Relaxed crystal structures

TlRhSe2 (R-3m), relaxed in r2SCAN:
{"group": "R-3m", "cell": {"a": 3.82, "c": 21.677}, "sites": [["Tl", "3a", 0, 0, 0], ["Rh", "3b", 0, 0, 0.5], ["Se", "6c", 0, 0, 0.2237]]}

TlTmTe2 (R-3m), relaxed in r2SCAN+rVV10:
{"group": "R-3m", "cell": {"a": 4.365, "c": 24.306}, "sites": [["Tl", "3a", 0, 0, 0], ["Tm", "3b", 0, 0, 0.5], ["Te", "6c", 0, 0, 0.2373]]}
